Relaxed structures: P63/mmc Ti2AlC(0001) on Fm-3m TaN(100)

8 cells of Ti2AlC(0001) on 7 of TaN(100), with [11-20] along [011]; the film is strained by +2.7% and +1.7% in the plane and −1.0% along its normal. The learned potential PET-MAD placed the film on the substrate, for up to three pairs of terminations. DFT then relaxed up to 6 Å on each side of the interface, with the rest of the substrate held and the rest of the film rigid, and the same atoms of each slab alone.

The interface (16 Al, 16 C, 42 N, 42 Ta and 32 Ti atoms), relaxed in r2SCAN+rVV10:
148
Lattice="3.1032 0 0 0 21.7221 0 0 0 38.4" pbc="T T F"
N 2.826 3.003 6.691
N 2.826 6.106 6.691
N 2.826 9.209 6.691
N 2.826 12.312 6.691
N 2.826 15.415 6.691
N 2.826 18.518 6.691
N 2.826 21.622 6.691
Ta 1.272 1.448 7.052
Ta 1.272 4.551 7.052
Ta 1.272 7.654 7.052
Ta 1.272 10.757 7.052
Ta 1.272 13.86 7.052
Ta 1.272 16.963 7.052
Ta 1.272 20.067 7.052
Ta 2.865 3.025 8.978
Ta 2.865 6.128 8.978
Ta 2.865 9.231 8.978
Ta 2.865 12.334 8.978
Ta 2.865 15.437 8.978
Ta 2.865 18.54 8.978
Ta 2.865 21.644 8.978
N 1.314 1.476 9.229
N 1.314 4.58 9.229
N 1.314 7.683 9.229
N 1.314 10.786 9.229
N 1.314 13.889 9.229
N 1.314 16.992 9.229
N 1.314 20.095 9.229
N 2.802 3.011 11.232
N 2.802 6.114 11.232
N 2.802 9.217 11.232
N 2.802 12.32 11.232
N 2.802 15.423 11.232
N 2.802 18.526 11.232
N 2.802 21.629 11.232
Ta 1.259 1.462 11.444
Ta 1.259 4.565 11.444
Ta 1.259 7.668 11.444
Ta 1.259 10.771 11.444
Ta 1.259 13.874 11.444
Ta 1.259 16.978 11.444
Ta 1.259 20.081 11.444
Ta 3.066 0.082 13.442
Ta 3.088 6.098 13.445
Ta 3.085 9.181 13.414
Ta 3.051 12.446 13.422
Ta 3.039 15.59 13.417
Ta 3.047 18.738 13.415
Ta 3.083 3.081 13.472
N 1.504 10.818 13.592
N 1.531 7.633 13.699
N 1.488 14.012 13.653
N 1.49 17.155 13.69
N 1.5 20.265 13.745
N 1.521 1.574 13.798
N 1.532 4.606 13.787
N 3.048 3.085 15.642
N 3.009 15.518 15.617
N 3.021 18.581 15.622
N 3.005 9.342 15.66
Ta 1.419 10.832 15.744
N 2.996 12.407 15.705
N 3.041 0.061 15.794
N 3.044 6.13 15.781
Ta 1.47 7.817 15.887
Ta 1.44 13.969 15.897
Ta 1.452 17.061 15.884
Ta 1.469 20.103 15.91
Ta 1.488 1.615 16.129
Ta 1.492 4.552 16.098
N 1.461 10.884 17.84
Ta 3.018 15.637 17.825
Ta 3.008 9.347 17.943
Ta 3.027 6.582 17.981
Ta 3.021 12.52 17.958
Ta 3.013 18.498 17.996
Ta 3.019 21.336 18.001
N 1.488 5.097 18.143
N 1.479 1.107 18.215
N 1.464 17.028 18.259
Ta 1.402 3.114 18.624
N 1.465 19.966 18.968
N 1.473 7.887 19.053
N 1.467 13.055 19.304
Ti 1.462 0.487 20.419
Ti 1.469 5.834 20.434
Ti 1.467 11.271 20.397
Ti 3.018 13.945 20.411
Ti 1.461 16.746 20.378
Ti 3.019 8.415 20.532
Ti 3.016 19.612 20.529
Ti 2.998 3.135 20.792
C 1.465 14.921 21.627
C 3.014 17.663 21.583
C 3.009 1.319 21.727
C 3.018 6.712 21.687
C 1.466 9.432 21.662
C 3.017 12.149 21.657
C 1.455 4.071 21.836
C 1.462 20.401 21.759
Ti 3.018 10.335 22.744
Ti 3.015 15.829 22.708
Ti 1.465 7.626 22.82
Ti 1.466 13.093 22.764
Ti 1.463 18.528 22.754
Ti 3.013 21.262 22.814
Ti 1.457 2.192 22.901
Ti 3.011 4.992 22.869
Al 1.461 0.43 25.058
Al 3.012 3.145 25.058
Al 1.461 5.86 25.058
Al 3.012 8.576 25.058
Al 1.461 11.291 25.058
Al 3.012 14.006 25.058
Al 1.461 16.721 25.058
Al 3.012 19.437 25.058
Ti 1.464 2.236 27.281
Ti 3.016 4.951 27.281
Ti 1.464 7.666 27.281
Ti 3.016 10.382 27.281
Ti 1.464 13.097 27.281
Ti 3.016 15.812 27.281
Ti 1.464 18.527 27.281
Ti 3.016 21.243 27.281
C 3.016 1.331 28.413
C 1.464 4.046 28.413
C 3.016 6.761 28.413
C 1.464 9.476 28.413
C 3.016 12.192 28.413
C 1.464 14.907 28.413
C 3.016 17.622 28.413
C 1.464 20.337 28.413
Ti 1.464 0.425 29.556
Ti 3.016 3.141 29.556
Ti 1.464 5.856 29.556
Ti 3.016 8.571 29.556
Ti 1.464 11.287 29.556
Ti 3.016 14.002 29.556
Ti 1.464 16.717 29.556
Ti 3.016 19.432 29.556
Al 1.471 2.233 31.765
Al 3.022 4.948 31.765
Al 1.471 7.664 31.765
Al 3.022 10.379 31.765
Al 1.471 13.094 31.765
Al 3.022 15.809 31.765
Al 1.471 18.525 31.765
Al 3.022 21.24 31.765

The strained slab of P63/mmc Ti2AlC(0001) alone (16 Al, 16 C and 32 Ti atoms), relaxed in r2SCAN+rVV10:
64
Lattice="3.1032 0 0 0 21.7221 0 0 0 25.6" pbc="T T F"
Ti 1.332 0.347 7.201
Ti 2.884 3.062 7.201
Ti 1.332 5.777 7.201
Ti 2.884 8.493 7.201
Ti 1.332 11.208 7.201
Ti 2.884 13.923 7.201
Ti 1.332 16.639 7.201
Ti 2.884 19.354 7.201
C 2.884 1.252 8.274
C 1.332 3.967 8.274
C 2.884 6.682 8.274
C 1.332 9.398 8.274
C 2.884 12.113 8.274
C 1.332 14.828 8.274
C 2.884 17.544 8.274
C 1.332 20.259 8.274
Ti 1.332 2.158 9.443
Ti 2.884 4.874 9.443
Ti 1.332 7.589 9.443
Ti 2.884 10.304 9.443
Ti 1.332 13.019 9.443
Ti 2.884 15.735 9.443
Ti 1.332 18.45 9.443
Ti 2.884 21.165 9.443
Al 1.331 0.353 11.679
Al 2.883 3.068 11.679
Al 1.331 5.783 11.679
Al 2.883 8.499 11.679
Al 1.331 11.214 11.679
Al 2.883 13.929 11.679
Al 1.331 16.645 11.679
Al 2.883 19.36 11.679
Ti 1.334 2.159 13.901
Ti 2.886 4.874 13.901
Ti 1.334 7.589 13.901
Ti 2.886 10.305 13.901
Ti 1.334 13.02 13.901
Ti 2.886 15.735 13.901
Ti 1.334 18.45 13.901
Ti 2.886 21.166 13.901
C 2.886 1.254 15.034
C 1.335 3.969 15.034
C 2.886 6.684 15.034
C 1.335 9.399 15.034
C 2.886 12.115 15.034
C 1.335 14.83 15.034
C 2.886 17.545 15.034
C 1.335 20.261 15.034
Ti 1.335 0.349 16.177
Ti 2.886 3.064 16.177
Ti 1.335 5.779 16.177
Ti 2.886 8.494 16.177
Ti 1.335 11.21 16.177
Ti 2.886 13.925 16.177
Ti 1.335 16.64 16.177
Ti 2.886 19.355 16.177
Al 1.341 2.156 18.386
Al 2.893 4.872 18.386
Al 1.341 7.587 18.386
Al 2.893 10.302 18.386
Al 1.341 13.017 18.386
Al 2.893 15.733 18.386
Al 1.341 18.448 18.386
Al 2.893 21.163 18.386
